Relaxed structures: In2Se3-tet on WS2

In the stack, the two sheets are strained by up to about 3% to share a cell.

The stack (In8S14Se12W7), relaxed in r2SCAN+rVV10:
41
Lattice="8.2325 0 0 4.1163 7.1296 0 0 0 27.3293" pbc="T T F"
S 3.528 0.676 6.975
S 8.816 1.698 6.978
S 5.883 2.714 6.976
S 2.94 3.737 6.973
S 8.232 4.753 6.98
S 5.294 5.775 6.979
S 10.587 6.789 6.979
W 0.001 0.001 8.568
W 5.292 1.016 8.562
W 2.351 2.038 8.556
W 7.644 3.056 8.566
W 4.707 4.074 8.558
W 9.997 5.094 8.563
W 7.057 6.111 8.566
S 3.523 0.684 10.143
S 5.875 2.711 10.145
S 2.946 3.734 10.135
S 8.823 1.702 10.151
S 8.234 4.754 10.154
S 5.293 5.769 10.152
S 10.585 6.79 10.155
Se 0.308 0.168 13.616
Se 4.433 0.167 13.622
Se 2.359 3.733 13.632
Se 6.485 3.74 13.619
In 4.426 2.546 14.818
In 8.538 2.543 14.821
In 6.483 6.112 14.818
In 10.6 6.112 14.823
Se 4.427 2.547 17.34
Se 8.541 2.546 17.342
Se 6.485 6.113 17.34
Se 10.602 6.111 17.344
In 2.368 1.358 19.013
In 6.485 1.358 19.012
In 4.426 4.923 19.013
In 8.543 4.923 19.013
Se 0.311 0.17 20.292
Se 4.426 0.17 20.291
Se 2.368 3.734 20.291
Se 6.484 3.735 20.291
